Relaxed structures from a DFT study of interstitial H at the C core of the Frank partial of vacancy type in SiC (P63mc)

They can include metastable forms and reference structures, such as a clean host or a free molecule. Learned potentials proposed many of the starting structures, and made any amorphous part.

The host after the guest has left (360 C and 360 Si atoms), relaxed in r2SCAN:
720
Lattice="15.9459 -19.0004 0.0069 16.0182 19.0004 0.1043 0 0 12.3107" pbc="T T T"
C 17.713 -11.63 0.031
C 15.939 -9.073 0.033
C 14.208 -6.494 0.037
C 5.371 4.885 0.034
Si 21.262 -10.876 0.056
C 21.255 -8.99 0.059
Si 19.476 -8.429 0.054
Si 24.801 -8.041 0.068
C 19.487 -6.543 0.07
Si 15.991 -5.931 0.059
Si 21.241 -5.863 0.075
C 16.045 -4.062 0.09
C 21.259 -3.997 0.092
Si 12.584 -3.358 0.072
Si 17.806 -3.437 0.101
C 17.887 -1.565 0.138
C 12.754 -1.533 0.144
Si 16.148 -0.938 0.141
Si 21.364 -0.912 0.146
C 8.975 2.841 0.12
C 14.29 3.404 0.143
C 19.488 3.423 0.147
Si 10.73 3.736 0.136
Si 21.244 3.992 0.143
Si 16.029 4.055 0.139
C 10.682 5.595 0.11
Si 7.11 5.748 0.077
C 16.007 5.929 0.116
C 21.271 5.853 0.105
Si 12.454 6.369 0.111
Si 17.768 6.574 0.111
C 7.124 7.655 0.071
C 12.467 8.248 0.094
C 17.768 8.467 0.09
Si 10.659 8.678 0.086
Si 15.991 9.08 0.09
C 10.664 10.56 0.068
Si 11.06 -0.9 0.169
C 11.078 0.897 0.204
C 16.13 0.927 0.172
Si 14.394 1.544 0.175
Si 19.539 1.552 0.21
C 21.275 0.917 0.296
Si 9.273 1.004 0.283
C 8.068 -3.426 1.344
C 25.256 0.462 1.35
Si 8.007 -5.281 1.438
C 16.766 -16.745 1.504
C 13.226 -14.037 1.514
Si 15.024 -13.485 1.532
C 9.729 -11.103 1.519
Si 13.285 -10.826 1.541
C 7.95 -8.395 1.496
Si 11.521 -8.16 1.533
C 11.537 -6.283 1.543
C 6.182 -5.676 1.48
C 2.636 -2.885 1.466
Si 4.472 -2.274 1.453
Si 24.232 -1.104 1.54
C 4.427 -0.322 1.512
Si 0.764 0.331 1.463
Si 27.179 0.532 1.489
Si 2.644 2.894 1.519
C 18.605 -14.185 1.551
Si 20.389 -13.49 1.572
C 15.04 -11.568 1.553
C 20.394 -11.569 1.587
Si 18.602 -10.985 1.575
C 18.599 -9.089 1.587
C 13.272 -8.936 1.553
C 23.926 -8.747 1.606
Si 16.832 -8.454 1.579
Si 22.121 -8.302 1.602
C 16.851 -6.566 1.598
C 22.122 -6.435 1.611
Si 18.616 -5.934 1.611
Si 13.353 -5.843 1.578
Si 23.87 -5.71 1.603
C 18.656 -4.062 1.635
C 13.42 -3.995 1.617
C 23.848 -3.89 1.599
Si 15.2 -3.423 1.634
Si 20.404 -3.403 1.639
Si 9.867 -3.064 1.557
Si 25.501 -2.977 1.595
C 29.108 -2.934 1.575
C 30.876 -0.303 1.559
C 6.303 2.38 1.588
C 27.358 2.521 1.574
Si 29.178 3.028 1.593
Si 8.021 3.309 1.648
Si 23.872 3.801 1.579
C 8.021 5.216 1.626
C 23.927 5.646 1.59
Si 25.749 6.001 1.606
Si 9.77 6.091 1.643
Si 20.412 6.511 1.641
C 9.795 7.976 1.627
Si 7.981 8.376 1.611
C 15.122 8.421 1.632
C 20.417 8.394 1.621
Si 23.992 8.719 1.607
Si 13.328 8.938 1.629
Si 18.656 9.084 1.625
C 13.32 10.838 1.609
C 18.647 10.984 1.608
Si 11.512 11.296 1.605
Si 22.206 11.415 1.602
Si 16.863 11.639 1.607
C 11.498 13.212 1.593
C 16.849 13.562 1.591
Si 13.219 14.087 1.587
Si 18.65 14.188 1.586
Si 14.968 16.757 1.569
C 15.299 -1.559 1.679
C 20.498 -1.543 1.679
C 10.05 -1.23 1.708
Si 13.574 -0.928 1.694
Si 18.74 -0.936 1.683
C 13.568 0.916 1.72
C 18.697 0.928 1.739
Si 11.824 1.489 1.749
Si 16.96 1.561 1.713
C 11.668 3.306 1.685
C 16.892 3.438 1.681
C 22.087 3.361 1.686
Si 13.403 3.982 1.678
Si 18.638 4.057 1.682
C 13.365 5.834 1.654
C 18.637 5.933 1.653
Si 15.121 6.534 1.651
C 7.488 -0.755 1.834
C 8.844 -0.174 1.792
Si 22.165 1.517 1.874
Si 6.119 0.463 2.002
Si 7.235 -2.539 2.755
Si 24.474 1.276 2.834
C 14.028 -16.69 3.026
Si 15.857 -16.092 3.045
Si 8.855 -7.865 3.037
C 8.852 -5.977 3.008
Si 5.332 -4.93 3.011
C 5.375 -2.962 2.974
C 1.648 -0.316 3.012
Si 3.454 0.321 3.031
C 15.904 -14.167 3.07
Si 17.701 -13.543 3.091
Si 12.376 -13.299 3.056
C 17.713 -11.626 3.11
C 12.382 -11.387 3.076
Si 15.939 -10.966 3.098
Si 21.259 -10.873 3.135
Si 10.636 -10.576 3.061
C 15.939 -9.072 3.111
C 21.254 -8.988 3.137
C 10.607 -8.689 3.067
Si 14.183 -8.37 3.099
Si 19.475 -8.428 3.131
Si 24.8 -8.041 3.145
C 14.207 -6.494 3.118
C 19.487 -6.542 3.147
C 24.803 -6.17 3.141
Si 15.991 -5.931 3.138
Si 10.678 -5.592 3.079
Si 26.524 -5.27 3.138
C 10.736 -3.73 3.115
Si 22.997 -3.316 3.137
C 26.494 -3.34 3.132
Si 28.156 -2.335 3.109
C 23.161 -1.419 3.111
C 28.05 -0.27 3.053
Si 29.944 0.357 3.095
C 3.548 2.266 3.066
Si 5.35 3.013 3.111
C 24.691 3.093 3.098
Si 26.537 3.324 3.121
C 5.35 4.936 3.119
C 26.596 5.246 3.143
Si 23.07 6.33 3.14
C 7.123 7.662 3.149
C 23.074 8.202 3.145
C 10.664 10.56 3.146
C 21.307 10.85 3.144
C 15.976 10.983 3.148
Si 14.176 11.551 3.145
Si 19.545 11.597 3.144
C 14.148 13.492 3.128
C 19.542 13.522 3.127
Si 15.93 14.189 3.126
C 15.895 16.118 3.111
Si 17.715 16.756 3.108
Si 21.241 -5.863 3.153
C 16.044 -4.061 3.169
C 21.26 -3.998 3.17
Si 12.569 -3.351 3.157
Si 17.806 -3.437 3.179
C 17.885 -1.564 3.217
C 12.714 -1.524 3.233
Si 16.145 -0.937 3.221
Si 21.365 -0.912 3.224
C 16.125 0.928 3.249
C 8.955 2.834 3.196
C 14.288 3.404 3.22
C 19.489 3.423 3.225
Si 10.715 3.727 3.214
Si 21.244 3.992 3.22
Si 16.027 4.055 3.216
C 10.677 5.591 3.188
Si 7.107 5.759 3.156
C 16.006 5.929 3.193
C 21.271 5.853 3.182
Si 12.45 6.367 3.189
Si 17.767 6.573 3.188
C 12.465 8.247 3.171
C 17.767 8.467 3.167
Si 10.658 8.678 3.164
Si 21.321 8.959 3.156
Si 15.991 9.079 3.167
Si 11.002 -0.898 3.26
C 11.01 0.894 3.295
Si 14.386 1.544 3.252
Si 19.54 1.553 3.288
C 21.276 0.917 3.374
Si 9.178 0.965 3.354
C 8.012 -3.316 4.421
Si 6.062 0.453 4.387
C 25.256 0.462 4.428
Si 7.983 -5.226 4.513
C 2.621 -2.894 4.539
Si 4.446 -2.276 4.527
C 16.755 -16.744 4.587
C 18.599 -14.179 4.634
C 13.226 -14.037 4.593
Si 15.023 -13.485 4.611
C 15.039 -11.568 4.632
C 9.728 -11.102 4.596
Si 13.284 -10.825 4.619
C 13.27 -8.935 4.63
C 7.946 -8.393 4.575
Si 11.519 -8.156 4.611
C 11.534 -6.276 4.621
C 6.174 -5.666 4.555
Si 9.829 -3.028 4.644
Si 24.233 -1.104 4.618
C 4.331 -0.334 4.57
C 30.863 -0.305 4.646
Si 0.74 0.33 4.556
Si 27.179 0.531 4.568
Si 2.63 2.9 4.605
Si 14.963 16.755 4.649
Si 20.381 -13.476 4.665
C 20.391 -11.56 4.672
Si 18.599 -10.981 4.656
C 18.598 -9.086 4.665
C 23.926 -8.746 4.684
Si 16.831 -8.453 4.656
Si 22.12 -8.301 4.68
C 16.852 -6.566 4.675
C 22.122 -6.434 4.689
Si 18.617 -5.934 4.688
Si 13.351 -5.84 4.656
Si 23.87 -5.711 4.681
C 18.657 -4.062 4.712
C 13.415 -3.991 4.695
C 23.849 -3.89 4.677
Si 15.196 -3.421 4.711
Si 20.405 -3.403 4.716
Si 25.501 -2.977 4.673
C 29.105 -2.936 4.654
C 6.267 2.417 4.659
C 27.357 2.521 4.652
Si 29.177 3.027 4.672
Si 8.007 3.311 4.721
Si 23.872 3.801 4.657
C 8.017 5.22 4.703
C 23.928 5.646 4.668
C 13.365 5.833 4.731
C 18.637 5.934 4.73
Si 25.749 6.002 4.684
Si 9.768 6.092 4.72
Si 15.12 6.534 4.728
Si 20.411 6.512 4.719
C 9.795 7.977 4.705
Si 7.98 8.377 4.69
C 15.121 8.421 4.709
C 20.416 8.394 4.698
Si 23.992 8.72 4.685
Si 13.327 8.938 4.706
Si 18.655 9.083 4.701
C 13.32 10.838 4.687
C 18.645 10.983 4.685
Si 11.512 11.296 4.682
Si 22.207 11.42 4.679
Si 16.86 11.636 4.684
C 11.497 13.211 4.671
C 16.844 13.558 4.668
Si 13.218 14.086 4.664
Si 18.642 14.183 4.662
C 15.289 -1.556 4.755
C 20.499 -1.542 4.755
C 9.952 -1.194 4.823
Si 13.56 -0.924 4.77
Si 18.741 -0.936 4.76
C 13.553 0.92 4.792
C 18.698 0.929 4.815
Si 11.803 1.488 4.823
Si 16.96 1.562 4.787
C 11.666 3.305 4.758
C 16.893 3.439 4.758
C 22.087 3.361 4.764
Si 13.4 3.981 4.753
Si 18.638 4.058 4.759
C 8.731 -0.081 4.995
Si 22.166 1.517 4.952
C 7.251 -0.539 5.48
Si 7.173 -2.486 5.902
Si 24.474 1.276 5.912
C 14.025 -16.69 6.107
Si 15.854 -16.091 6.128
Si 12.375 -13.298 6.134
Si 10.634 -10.573 6.138
C 10.602 -8.683 6.142
Si 8.85 -7.852 6.11
C 8.841 -5.953 6.077
Si 5.32 -4.936 6.089
C 5.345 -2.985 6.053
C 1.658 -0.316 6.096
C 28.048 -0.271 6.134
Si 3.475 0.322 6.099
C 3.545 2.263 6.142
C 15.902 -14.166 6.151
Si 17.698 -13.542 6.173
C 17.712 -11.626 6.19
C 12.381 -11.386 6.153
Si 15.938 -10.965 6.176
Si 21.26 -10.872 6.217
C 15.938 -9.072 6.189
C 21.254 -8.988 6.217
Si 14.183 -8.369 6.175
Si 19.475 -8.428 6.21
Si 24.8 -8.041 6.224
C 14.208 -6.494 6.193
C 19.487 -6.542 6.225
C 24.803 -6.17 6.22
Si 15.991 -5.931 6.215
Si 21.242 -5.863 6.23
Si 10.671 -5.58 6.153
Si 26.524 -5.27 6.217
C 16.046 -4.061 6.244
C 21.26 -3.998 6.247
C 10.723 -3.716 6.188
Si 12.562 -3.345 6.231
Si 22.997 -3.316 6.215
C 26.494 -3.341 6.211
Si 28.156 -2.335 6.189
C 23.161 -1.419 6.188
Si 29.94 0.356 6.18
Si 5.352 2.985 6.181
C 24.691 3.093 6.175
Si 26.537 3.324 6.199
C 5.351 4.923 6.203
C 26.595 5.246 6.221
Si 7.105 5.755 6.236
Si 23.07 6.33 6.217
C 7.123 7.66 6.228
C 12.466 8.248 6.249
C 23.073 8.202 6.222
C 17.767 8.467 6.244
Si 10.658 8.678 6.241
Si 21.321 8.96 6.233
Si 15.991 9.079 6.244
C 10.664 10.56 6.224
C 21.306 10.852 6.221
C 15.976 10.983 6.227
Si 14.176 11.551 6.223
Si 19.542 11.594 6.221
C 14.148 13.492 6.206
C 19.534 13.516 6.204
Si 15.929 14.189 6.204
C 15.896 16.117 6.19
Si 17.717 16.757 6.188
Si 17.806 -3.437 6.255
C 17.885 -1.564 6.292
C 12.699 -1.518 6.307
Si 10.983 -0.886 6.342
Si 16.146 -0.936 6.293
Si 21.365 -0.912 6.301
C 16.125 0.929 6.321
Si 14.386 1.546 6.322
C 8.969 2.855 6.27
C 14.289 3.406 6.295
C 19.489 3.423 6.302
Si 10.722 3.735 6.289
Si 21.244 3.992 6.298
Si 16.028 4.056 6.292
C 10.681 5.595 6.264
C 16.006 5.929 6.27
C 21.271 5.853 6.26
Si 12.452 6.369 6.266
Si 17.767 6.574 6.265
C 11.025 0.904 6.389
Si 19.541 1.553 6.364
C 21.276 0.917 6.451
Si 9.203 1.006 6.463
Si 6.293 0.274 7.387
C 8.005 -3.311 7.514
C 25.255 0.463 7.507
C 7.946 -8.391 7.648
C 6.172 -5.667 7.632
Si 7.98 -5.221 7.595
C 2.629 -2.893 7.619
Si 4.46 -2.295 7.599
C 4.458 -0.34 7.574
Si 0.757 0.33 7.636
Si 27.178 0.531 7.648
C 16.761 -16.745 7.668
C 18.602 -14.184 7.713
C 13.225 -14.037 7.671
Si 15.022 -13.484 7.69
Si 20.387 -13.488 7.743
C 15.038 -11.567 7.71
C 9.727 -11.102 7.673
Si 18.601 -10.984 7.735
Si 13.283 -10.824 7.696
C 18.599 -9.088 7.743
C 13.27 -8.934 7.707
Si 16.832 -8.453 7.734
Si 11.519 -8.155 7.685
C 11.534 -6.276 7.691
Si 13.352 -5.84 7.729
Si 9.828 -3.028 7.728
C 29.108 -2.935 7.733
Si 24.232 -1.104 7.696
C 30.872 -0.304 7.727
C 6.321 2.316 7.676
C 27.356 2.521 7.731
Si 2.637 2.895 7.68
Si 23.872 3.801 7.734
C 23.927 5.646 7.745
C 11.498 13.212 7.749
C 16.845 13.559 7.746
Si 13.219 14.087 7.743
Si 18.644 14.181 7.741
Si 14.968 16.756 7.729
C 20.393 -11.568 7.753
C 23.927 -8.747 7.763
Si 22.121 -8.301 7.759
C 16.853 -6.566 7.751
C 22.123 -6.434 7.767
Si 18.617 -5.934 7.765
Si 23.87 -5.71 7.759
C 18.657 -4.062 7.789
C 13.418 -3.991 7.764
C 23.848 -3.89 7.755
Si 15.199 -3.422 7.784
Si 20.405 -3.403 7.793
Si 25.501 -2.977 7.752
C 15.296 -1.557 7.826
C 20.5 -1.542 7.832
Si 13.57 -0.923 7.838
Si 18.742 -0.936 7.835
Si 29.176 3.028 7.752
Si 8.025 3.304 7.789
C 11.673 3.312 7.835
C 16.892 3.439 7.834
C 22.087 3.361 7.841
Si 13.406 3.985 7.83
Si 18.638 4.058 7.836
C 8.021 5.215 7.781
C 13.367 5.836 7.808
C 18.637 5.934 7.808
Si 25.748 6.002 7.761
Si 9.771 6.092 7.797
Si 15.122 6.535 7.806
Si 20.412 6.512 7.796
C 9.795 7.976 7.783
Si 7.981 8.375 7.768
C 15.122 8.422 7.787
C 20.416 8.394 7.775
Si 23.991 8.722 7.76
Si 13.328 8.939 7.784
Si 18.655 9.082 7.78
C 13.32 10.839 7.765
C 18.644 10.982 7.764
Si 11.512 11.296 7.76
Si 22.206 11.42 7.757
Si 16.861 11.637 7.762
C 9.968 -1.196 7.916
C 13.572 0.921 7.867
C 18.698 0.929 7.89
Si 11.831 1.496 7.9
Si 16.961 1.562 7.862
Si 22.165 1.517 8.03
C 8.764 -0.106 8.132
C 7.312 -0.58 8.654
Si 7.203 -2.515 9.035
Si 24.473 1.276 8.991
C 8.849 -5.967 9.148
C 5.36 -2.99 9.139
C 14.028 -16.689 9.185
Si 15.859 -16.092 9.206
C 15.903 -14.167 9.228
Si 17.7 -13.546 9.249
Si 12.375 -13.298 9.211
C 12.381 -11.386 9.231
Si 10.635 -10.574 9.215
C 10.605 -8.687 9.218
Si 8.853 -7.859 9.184
Si 10.678 -5.59 9.225
Si 5.326 -4.939 9.171
C 1.714 -0.316 9.161
C 28.051 -0.27 9.212
Si 3.56 0.319 9.152
C 3.573 2.25 9.209
Si 5.387 2.923 9.231
C 17.712 -11.629 9.267
Si 15.939 -10.966 9.254
Si 21.262 -10.876 9.294
C 15.939 -9.073 9.266
C 21.255 -8.99 9.294
Si 14.183 -8.37 9.252
Si 19.476 -8.429 9.287
Si 24.801 -8.041 9.301
C 14.209 -6.494 9.267
C 19.487 -6.543 9.303
C 24.803 -6.17 9.297
Si 15.992 -5.931 9.291
Si 21.241 -5.863 9.308
Si 26.524 -5.27 9.294
C 16.047 -4.062 9.319
C 21.259 -3.997 9.325
C 10.74 -3.731 9.256
Si 12.574 -3.351 9.304
Si 17.807 -3.437 9.332
Si 22.996 -3.316 9.293
C 26.495 -3.34 9.288
Si 28.158 -2.334 9.266
C 23.16 -1.419 9.266
Si 29.948 0.357 9.257
C 24.69 3.094 9.253
Si 26.536 3.325 9.277
C 5.372 4.883 9.266
C 26.595 5.246 9.298
C 10.684 5.597 9.342
Si 7.111 5.747 9.311
C 16.007 5.93 9.348
C 21.271 5.853 9.337
Si 23.07 6.329 9.294
Si 12.455 6.371 9.344
Si 17.768 6.574 9.344
C 7.124 7.655 9.305
C 12.467 8.249 9.327
C 23.074 8.202 9.298
C 17.768 8.467 9.323
Si 10.659 8.678 9.319
Si 21.321 8.96 9.31
Si 15.992 9.08 9.323
C 10.664 10.56 9.301
C 21.307 10.851 9.298
C 15.977 10.984 9.305
Si 14.177 11.552 9.301
Si 19.543 11.594 9.299
C 14.151 13.495 9.285
C 19.538 13.516 9.283
Si 15.934 14.192 9.283
C 15.906 16.121 9.269
Si 17.734 16.757 9.267
C 17.889 -1.565 9.368
C 12.732 -1.526 9.376
Si 11.031 -0.891 9.409
Si 16.151 -0.937 9.368
Si 21.364 -0.912 9.378
C 16.133 0.928 9.398
Si 14.398 1.546 9.399
Si 19.539 1.552 9.442
C 8.982 2.852 9.351
C 14.291 3.406 9.373
C 19.488 3.423 9.38
Si 10.733 3.739 9.367
Si 21.244 3.992 9.375
Si 16.03 4.056 9.371
C 11.068 0.903 9.462
C 21.275 0.917 9.529
Si 9.262 1.015 9.549
Si 6.335 0.277 10.543
C 8.043 -3.37 10.603
C 25.255 0.463 10.584
C 16.774 -16.746 10.74
C 13.225 -14.037 10.748
C 7.948 -8.396 10.724
C 6.18 -5.672 10.713
Si 7.998 -5.25 10.674
C 2.643 -2.889 10.701
Si 4.485 -2.295 10.686
C 4.504 -0.341 10.673
Si 0.787 0.33 10.705
Si 27.178 0.532 10.724
C 18.609 -14.191 10.785
Si 15.022 -13.484 10.766
Si 20.397 -13.507 10.811
C 15.039 -11.568 10.787
C 20.397 -11.579 10.824
C 9.728 -11.103 10.751
Si 18.604 -10.989 10.81
Si 13.284 -10.825 10.774
C 18.601 -9.091 10.82
C 13.272 -8.936 10.784
C 23.927 -8.748 10.839
Si 16.833 -8.455 10.811
Si 22.121 -8.301 10.835
Si 11.522 -8.16 10.762
C 16.852 -6.567 10.829
C 22.123 -6.434 10.845
C 11.539 -6.283 10.767
Si 18.617 -5.935 10.843
Si 13.355 -5.843 10.806
Si 23.87 -5.71 10.836
C 13.424 -3.996 10.84
C 23.848 -3.89 10.832
Si 9.86 -3.06 10.799
Si 25.5 -2.977 10.829
C 29.111 -2.933 10.809
Si 24.232 -1.103 10.774
C 30.889 -0.302 10.798
C 6.341 2.304 10.773
C 27.357 2.521 10.808
Si 2.654 2.888 10.752
Si 29.177 3.028 10.828
Si 23.871 3.801 10.812
C 23.927 5.646 10.823
Si 25.748 6.002 10.839
Si 7.981 8.374 10.845
Si 23.992 8.719 10.837
C 13.321 10.839 10.843
C 18.646 10.983 10.843
Si 11.513 11.296 10.838
Si 22.208 11.418 10.835
Si 16.863 11.639 10.841
C 11.499 13.212 10.826
C 16.85 13.562 10.825
Si 13.221 14.088 10.82
Si 18.651 14.185 10.821
Si 14.973 16.758 10.805
C 18.656 -4.062 10.867
Si 15.203 -3.423 10.862
Si 20.404 -3.403 10.871
C 15.308 -1.56 10.904
C 20.499 -1.542 10.911
Si 13.587 -0.926 10.915
Si 18.741 -0.936 10.914
C 13.59 0.918 10.945
Si 16.96 1.561 10.943
Si 8.032 3.303 10.871
C 11.678 3.313 10.915
C 16.892 3.438 10.914
C 22.086 3.361 10.919
Si 13.409 3.986 10.91
Si 18.638 4.057 10.914
C 8.024 5.212 10.859
C 13.369 5.837 10.887
C 18.637 5.933 10.886
Si 9.772 6.091 10.876
Si 15.123 6.536 10.884
Si 20.412 6.511 10.874
C 9.796 7.976 10.861
C 15.123 8.422 10.865
C 20.417 8.394 10.853
Si 13.329 8.939 10.862
Si 18.656 9.083 10.858
C 10.054 -1.232 10.968
C 18.698 0.928 10.97
Si 11.857 1.499 10.974
C 8.846 -0.211 11.146
Si 22.164 1.517 11.108
C 7.519 -0.741 11.507
Si 7.255 -2.522 12.111
Si 24.473 1.276 12.068
C 8.86 -5.991 12.227
Si 5.338 -4.929 12.25
C 5.386 -2.969 12.224
C 1.722 -0.313 12.239
C 14.03 -16.689 12.259
Si 15.861 -16.092 12.277
C 15.905 -14.167 12.303
Si 17.703 -13.547 12.322
Si 12.376 -13.299 12.288
C 12.382 -11.388 12.308
Si 15.939 -10.967 12.33
Si 10.637 -10.577 12.293
C 10.609 -8.692 12.297
Si 14.183 -8.37 12.33
Si 8.858 -7.872 12.262
Si 10.685 -5.602 12.305
C 10.755 -3.747 12.337
Si 28.158 -2.333 12.342
C 23.16 -1.419 12.344
C 28.052 -0.269 12.285
Si 3.578 0.326 12.251
Si 29.95 0.358 12.327
C 3.579 2.253 12.291
Si 5.391 2.923 12.326
C 24.691 3.094 12.331
C 15.907 16.123 12.345
Si 17.736 16.761 12.343
C 24.803 -6.17 12.374
Si 26.524 -5.269 12.371
Si 22.996 -3.316 12.37
C 26.495 -3.34 12.365
Si 26.536 3.325 12.354
C 26.595 5.246 12.376
Si 23.07 6.329 12.373
C 23.075 8.202 12.377
Si 21.321 8.959 12.388
C 21.308 10.848 12.376
C 15.977 10.984 12.383
Si 14.177 11.553 12.378
Si 19.547 11.598 12.377
C 14.152 13.495 12.362
C 19.546 13.522 12.362
Si 15.935 14.193 12.36
